Relaxed surfaces of Sm3TmO6 (R-3)

Miller indices refer to the conventional cell with roughly a = 9.8 Å, c = 11.4 Å. A slab's termination, or an adsorbate's site, needn't be the most stable one. Unless it was free, the lattice is the bulk crystal's, which may come from another functional.

A (21-34) slab (60 O, 30 Sm and 10 Tm atoms), relaxed in r2SCAN:
100
Lattice="6.8047 0 0 0.4487 21.7256 0 0 0 25.0566" pbc="T T F"
O 4.618 17.244 7.809
Sm 4.891 9.61 7.919
O 6.121 19.717 7.992
O 6.619 11.231 8.077
Sm 0.543 13.33 8.077
O 1.197 5.913 8.159
O 2.86 8.901 8.261
O 2.694 13.668 8.32
Tm 6.664 17.711 8.333
Sm 3.892 19.501 8.269
O 6.426 2.314 8.414
O 4.094 21.704 8.437
Tm 3.158 6.656 8.472
O 5.254 7.588 8.512
O 3.599 4.565 8.586
O 0.532 15.59 8.57
Sm 2.951 16.009 8.576
Sm 5.945 0.17 8.767
Sm 1.362 3.743 8.805
O 2.002 18.121 8.78
Sm 4.801 3.275 9.85
Sm 6.879 6.851 9.866
O 4.453 10.717 9.852
O 6.062 13.308 9.93
Sm 3.693 12.897 10.212
O 1.275 21.237 10.244
Tm 6.563 11.134 10.313
Tm 2.917 0.335 10.447
O 2.546 2.47 10.365
O 6.734 4.543 10.358
O 2.462 7.06 10.438
O 3.89 15.337 10.447
Sm 2.628 9.393 10.501
O 6.455 17.723 10.451
O 3.801 19.738 10.536
O 5.051 0.938 10.734
O 0.317 9.098 10.719
O 1.825 11.702 10.793
Sm 6.26 15.427 10.773
Sm 1.569 19.051 10.959
O 4.273 4.248 11.971
O 5.764 6.766 12.041
Sm 4.978 18.566 12.088
Sm 6.693 0.486 12.253
O 1.069 14.841 12.267
Sm 3.442 6.406 12.386
Tm 6.356 4.694 12.528
O 3.659 8.842 12.475
O 6.262 11.309 12.485
Tm 3.178 15.556 12.528
O 2.756 17.758 12.504
O 2.248 0.545 12.582
O 3.6 13.355 12.553
O 6.899 19.803 12.571
Sm 2.466 2.981 12.67
Sm 6.019 8.901 12.804
O 5.287 16.272 12.79
O 0.144 2.621 13.016
Sm 1.378 12.546 12.969
O 1.634 5.139 13.085
Sm 4.787 12.061 14.098
O 5.591 0.29 14.337
O 0.856 8.449 14.323
Sm 6.901 15.685 14.283
O 4.531 19.411 14.264
O 2.555 11.375 14.52
O 3.445 2.327 14.619
Tm 2.99 9.052 14.61
O 6.706 13.39 14.606
O 2.466 15.776 14.609
Sm 3.728 21.719 14.556
O 5.978 4.844 14.699
O 3.361 6.917 14.691
Tm 6.597 19.978 14.743
O 5.081 9.875 14.813
Sm 2.663 18.216 14.845
O 7.099 17.805 15.126
Sm 5.833 2.536 15.191
Sm 1.107 6.112 15.206
O 1.903 20.395 15.205
Sm 4.546 5.644 16.252
Sm 6.767 9.217 16.289
O 4.354 12.991 16.276
O 0.654 1.799 16.544
O 2.308 4.822 16.47
Sm 3.405 15.104 16.48
O 5.824 15.523 16.487
Tm 2.749 2.731 16.584
O 6.286 7.073 16.643
O 2.262 9.409 16.62
Tm 6.496 13.402 16.724
O 3.662 17.444 16.736
O 3.047 0.486 16.795
Sm 2.464 11.612 16.787
O 4.71 3.474 16.897
Sm 5.813 17.783 16.98
O 6.541 19.882 16.979
O 0.235 11.395 17.065
Sm 1.465 21.502 17.137
O 1.738 13.868 17.248

A (0001) slab (72 O, 36 Sm and 12 Tm atoms), relaxed in r2SCAN:
120
Lattice="9.7807 0 0 0 16.9406 0 0 0 26.8509" pbc="T T F"
Tm 0.011 0.01 7.688
O 8.554 4.021 8.716
O 1.962 5.361 8.717
O 3.701 12.565 8.678
O 6.869 13.911 8.683
O 4.106 15.964 8.675
O 8.103 0.234 8.752
O 1.044 1.328 8.791
O 9.016 7.484 8.758
O 0.64 15.392 8.78
Sm 5.727 0.437 9.246
O 5.59 6.743 9.199
O 5.997 9.957 9.163
Sm 2.421 3.328 9.295
O 3.012 8.708 9.258
Sm 7.269 11.724 9.342
Sm 1.676 13.185 9.263
Sm 6.503 4.767 9.386
Sm 0.812 8.895 9.491
Tm 9.759 5.666 9.602
Tm 4.9 14.094 9.563
Sm 8.834 2.259 10.045
Sm 3.466 6.632 9.987
Sm 7.165 8.182 9.959
Sm 3.987 10.597 9.963
Sm 8.297 14.997 10.03
Sm 2.422 16.623 10.047
O 3.823 1.463 10.099
O 6.563 2.431 10.149
O 4.276 4.319 10.123
O 1.647 11.122 10.111
O 9.223 12.965 10.119
O 8.678 10.064 10.176
O 0.798 3.678 10.741
O 2.842 14.405 10.725
O 6.142 15.806 10.718
O 7.837 5.792 10.823
O 5.702 12.401 10.801
O 1.129 7.142 10.86
Tm 4.885 2.781 11.547
Tm 9.779 11.357 11.53
O 8.978 1.765 12.316
O 3.72 6.897 12.331
O 6.825 8.228 12.31
O 4.136 10.276 12.303
O 8.629 15.384 12.297
O 1.93 16.74 12.296
O 0.65 9.704 12.827
O 3.201 3.015 12.915
O 5.95 4.142 12.895
O 8.091 11.592 12.924
O 5.518 1.237 12.981
Sm 0.914 3.358 12.984
Sm 7.366 6.031 13.01
Sm 1.526 7.536 13.039
Sm 5.771 11.846 12.999
O 1.046 12.661 12.953
Sm 2.463 14.457 12.988
Sm 6.418 16.053 12.976
Tm 0 0 13.425
Tm 4.89 8.47 13.425
Sm 8.255 9.405 13.812
Sm 2.415 10.91 13.841
Sm 3.363 0.888 13.875
Sm 7.317 2.483 13.863
O 8.735 4.279 13.898
Sm 4.01 5.095 13.852
O 1.69 5.348 13.927
Sm 8.867 13.583 13.867
O 6.579 13.926 13.935
O 4.263 15.703 13.87
O 9.131 7.236 14.024
O 3.83 12.799 13.955
O 5.645 6.665 14.548
O 2.956 8.713 14.541
O 6.061 10.044 14.52
O 0.803 15.175 14.535
O 7.851 0.201 14.555
O 1.152 1.557 14.554
Tm 0.001 5.583 15.321
Tm 4.896 14.159 15.304
O 4.078 4.54 16.049
O 8.652 9.798 15.991
O 1.943 11.148 16.028
O 3.639 1.135 16.133
O 6.938 2.536 16.126
O 8.982 13.263 16.11
O 0.557 3.976 16.732
O 8.133 5.819 16.74
O 1.102 6.876 16.675
O 5.504 12.622 16.728
O 3.218 14.51 16.702
Sm 7.358 0.318 16.804
Sm 1.484 1.944 16.821
Sm 0.947 14.682 16.806
O 5.958 15.478 16.752
Sm 5.794 6.344 16.888
Sm 2.615 8.759 16.892
Sm 6.315 10.309 16.864
Tm 0.022 11.275 17.249
Tm 4.881 2.847 17.288
Sm 8.968 8.045 17.36
Sm 2.512 5.216 17.509
Sm 3.277 12.174 17.465
Sm 8.105 3.756 17.588
O 6.768 8.233 17.592
Sm 7.359 13.612 17.555
Sm 4.053 16.504 17.605
O 3.784 6.983 17.688
O 4.191 10.197 17.652
O 9.141 1.549 18.071
O 0.765 9.456 18.093
O 7.819 11.58 18.134
O 1.227 12.92 18.135
O 8.737 15.613 18.06
O 1.677 16.706 18.099
O 5.675 0.977 18.176
O 2.912 3.03 18.168
O 6.08 4.376 18.173
Tm 9.77 16.93 19.163

A (12-32) slab (48 O, 24 Sm and 8 Tm atoms), relaxed in r2SCAN:
80
Lattice="9.4634 0 0 -0.3226 11.9106 0 0 0 26.2604" pbc="T T F"
Sm 0.603 6.658 7.985
O 0.141 4.599 8.236
Sm 7.542 0.343 8.304
O 5.495 7.5 8.288
O 8.527 10.38 8.288
O 5.641 1.449 8.5
O 2.369 0.869 8.701
Sm 1.424 2.858 9.043
O 2.396 6.848 9.002
Tm 3.906 11.782 9.041
Tm 4.432 5.924 9.118
Sm 7.007 8.77 9.072
O 6.086 4.59 9.345
O 2.674 10.072 9.424
O 5.915 10.775 9.374
O 9.031 1.28 9.575
O 8.687 7.108 9.571
O 3.271 3.964 9.671
Sm 0.727 11.17 9.727
Sm 8.075 4.807 10.156
Sm 5.191 2.78 10.37
Sm 2.623 8.344 10.846
O 4.566 0.5 11.026
O 0.61 3.589 11.027
O 4.111 6.426 11.173
O 6.899 8.755 11.344
O 0.613 9.49 11.334
O 7.203 3.083 11.542
Sm 5.765 10.764 11.728
Tm 8.982 1.773 11.77
Sm 2.435 4.805 11.757
Tm 8.847 7.757 11.766
O 1.304 0.457 11.89
O 7.561 5.988 12.109
O 1.29 6.775 12.153
O 3.947 3.088 12.415
O 4.153 9.15 12.362
O 7.648 11.82 12.474
Sm 5.615 7.262 12.636
Sm 3.302 0.852 12.925
Sm 0.139 10.648 13.335
Sm 7.29 4.238 13.625
O 8.957 8.412 13.845
O 4.934 11.59 13.786
O 8.751 2.35 13.899
O 2.151 4.724 14.107
O 5.344 5.512 14.152
O 2.137 11.043 14.371
Sm 7.139 0.735 14.532
Tm 4.058 3.743 14.494
Sm 1.007 6.695 14.504
Tm 3.922 9.726 14.491
O 5.702 8.417 14.719
O 2.829 2.01 14.926
O 6.006 2.745 14.916
O 8.794 5.074 15.087
O 2.831 7.911 15.233
O 8.339 11 15.235
Sm 0.818 3.156 15.414
Sm 7.714 8.719 15.89
Sm 4.83 6.693 16.104
Sm 2.714 0.33 16.533
O 0.171 7.536 16.59
O 4.217 4.392 16.69
O 3.874 10.22 16.685
O 0.767 1.427 16.836
O 6.989 0.725 16.887
O 6.819 6.909 16.916
Tm 8.473 5.576 17.142
Sm 5.897 2.73 17.189
Sm 2.018 8.642 17.218
Tm 8.676 11.629 17.219
O 1.045 4.652 17.259
O 1.073 10.631 17.559
O 7.264 10.051 17.761
O 4.378 1.12 17.973
O 7.409 4 17.972
O 3.301 6.901 18.025
Sm 5.362 11.157 17.956
Sm 2.838 4.842 18.276

A (21-34) slab (96 O, 48 Sm and 16 Tm atoms), relaxed in r2SCAN with the first 56 atoms held:
160
Lattice="6.8047 0 0 0.4487 21.7256 0 0 0 31.4399" pbc="T T F"
O 6.26 11.258 12.581
O 3.591 13.353 12.61
Sm 2.47 2.959 12.685
O 5.282 16.297 12.771
Sm 6.033 8.923 12.907
O 0.144 2.615 12.972
O 1.644 5.137 13.071
Sm 1.375 12.549 13.055
Sm 4.756 12.104 14.129
O 4.488 19.516 14.113
O 5.539 0.312 14.213
Sm 6.903 15.73 14.278
O 0.85 8.356 14.414
Sm 3.661 21.694 14.499
O 2.54 11.3 14.574
O 6.676 13.395 14.603
O 2.481 15.841 14.642
O 3.426 2.352 14.67
O 6.036 4.798 14.709
O 3.367 6.893 14.738
Tm 2.954 9.097 14.656
Tm 6.58 19.959 14.656
Sm 2.695 18.225 14.813
O 5.057 9.837 14.898
Sm 5.809 2.463 15.034
O 0.369 17.881 15.1
Sm 1.151 6.089 15.183
O 1.868 20.403 15.199
O 4.264 13.056 16.241
Sm 4.532 5.645 16.257
O 5.763 15.578 16.34
Sm 6.679 9.271 16.405
O 0.626 1.896 16.541
Sm 3.437 15.235 16.627
O 2.316 4.841 16.702
O 6.452 6.936 16.731
Tm 2.729 2.637 16.784
O 2.257 9.381 16.77
Tm 6.356 13.5 16.784
O 3.65 17.618 16.798
O 6.26 20.064 16.837
O 3.143 0.434 16.866
Sm 2.47 11.765 16.941
O 4.833 3.378 17.026
O 6.949 11.421 17.227
Sm 6.033 17.729 17.162
O 1.644 13.943 17.327
Sm 1.375 21.355 17.311
O 4.04 6.597 18.369
Sm 4.756 20.911 18.384
Sm 6.455 2.811 18.533
O 5.539 9.119 18.468
O 0.85 17.162 18.669
Sm 3.213 8.775 18.755
O 2.54 20.107 18.83
O 6.228 0.476 18.859
O 4.602 17.225 7.787
Sm 4.867 9.645 7.965
O 6.109 19.703 7.958
O 6.612 11.209 8.148
Sm 0.542 13.304 8.13
O 1.191 5.951 8.185
Sm 3.879 19.489 8.211
O 2.838 8.924 8.322
Tm 6.652 17.686 8.297
O 6.42 2.34 8.399
O 2.693 13.648 8.354
O 4.081 21.704 8.372
Tm 3.152 6.686 8.5
O 5.245 7.621 8.547
O 3.59 4.589 8.593
O 0.524 15.569 8.57
Sm 2.946 15.993 8.59
Sm 5.927 0.178 8.697
O 1.99 18.109 8.733
Sm 1.352 3.772 8.808
Sm 4.795 3.288 9.843
Sm 6.875 6.889 9.894
O 4.444 10.725 9.915
O 6.053 13.296 9.984
O 1.264 21.249 10.171
Sm 3.677 12.907 10.263
Tm 2.903 0.34 10.379
O 2.54 2.484 10.356
O 6.718 4.569 10.355
Tm 6.552 11.13 10.392
O 6.448 17.714 10.408
O 2.471 7.069 10.474
O 3.887 15.327 10.466
O 3.778 19.749 10.466
Sm 2.625 9.408 10.565
O 5.035 0.942 10.663
O 0.324 9.1 10.799
Sm 6.263 15.428 10.79
O 1.811 11.708 10.851
Sm 1.556 19.045 10.903
O 4.282 4.235 11.999
Sm 4.951 18.577 12.011
O 5.764 6.78 12.079
Sm 6.677 0.473 12.16
O 1.08 14.843 12.275
Sm 3.457 6.416 12.4
O 2.745 17.759 12.444
O 2.24 0.546 12.539
Tm 6.364 4.71 12.517
O 6.881 19.824 12.48
O 3.648 8.837 12.554
Tm 3.176 15.568 12.566
O 2.035 2.896 18.885
Tm 6.123 7.024 18.923
O 3.443 11.187 18.901
Tm 2.956 17.892 18.874
Sm 2.226 5.318 19.04
O 6.055 13.635 18.96
O 3.387 15.701 18.996
O 5.052 18.616 19.164
Sm 5.811 11.261 19.28
O 6.724 4.954 19.361
O 1.401 7.499 19.441
Sm 1.181 14.883 19.429
Sm 4.576 14.415 20.537
O 3.872 0.026 20.589
O 5.359 2.634 20.641
Sm 6.673 18.032 20.65
O 0.648 10.792 20.776
Sm 3.058 2.326 20.875
Tm 5.936 0.603 21.048
O 3.212 4.664 20.966
O 2.354 13.71 20.973
O 6.488 15.745 21.032
O 2.245 18.132 20.974
O 5.77 7.165 21.085
O 3.143 9.25 21.084
Tm 2.78 11.394 21.061
Sm 2.455 20.552 21.177
O 4.868 12.211 21.269
O 1.239 1.008 21.525
Sm 5.613 4.845 21.546
O 6.884 20.164 21.456
Sm 0.888 8.446 21.597
Sm 4.331 7.962 22.632
Sm 6.561 11.555 22.743
O 4.141 15.35 22.706
O 2.093 7.144 22.847
O 0.438 4.113 22.893
Tm 2.531 5.048 22.94
Sm 3.186 17.467 22.85
O 5.608 17.89 22.87
O 6.068 9.394 23.041
O 2.845 2.809 23.118
O 2.051 11.755 23.068
Tm 6.285 15.773 23.143
O 3.439 19.811 23.086
Sm 2.253 13.971 23.229
O 5.875 0.525 23.292
O 4.492 5.783 23.255
Sm 5.589 20.155 23.31
Sm 0.816 2.088 23.475
O 6.828 13.757 23.482
O 1.53 16.234 23.653
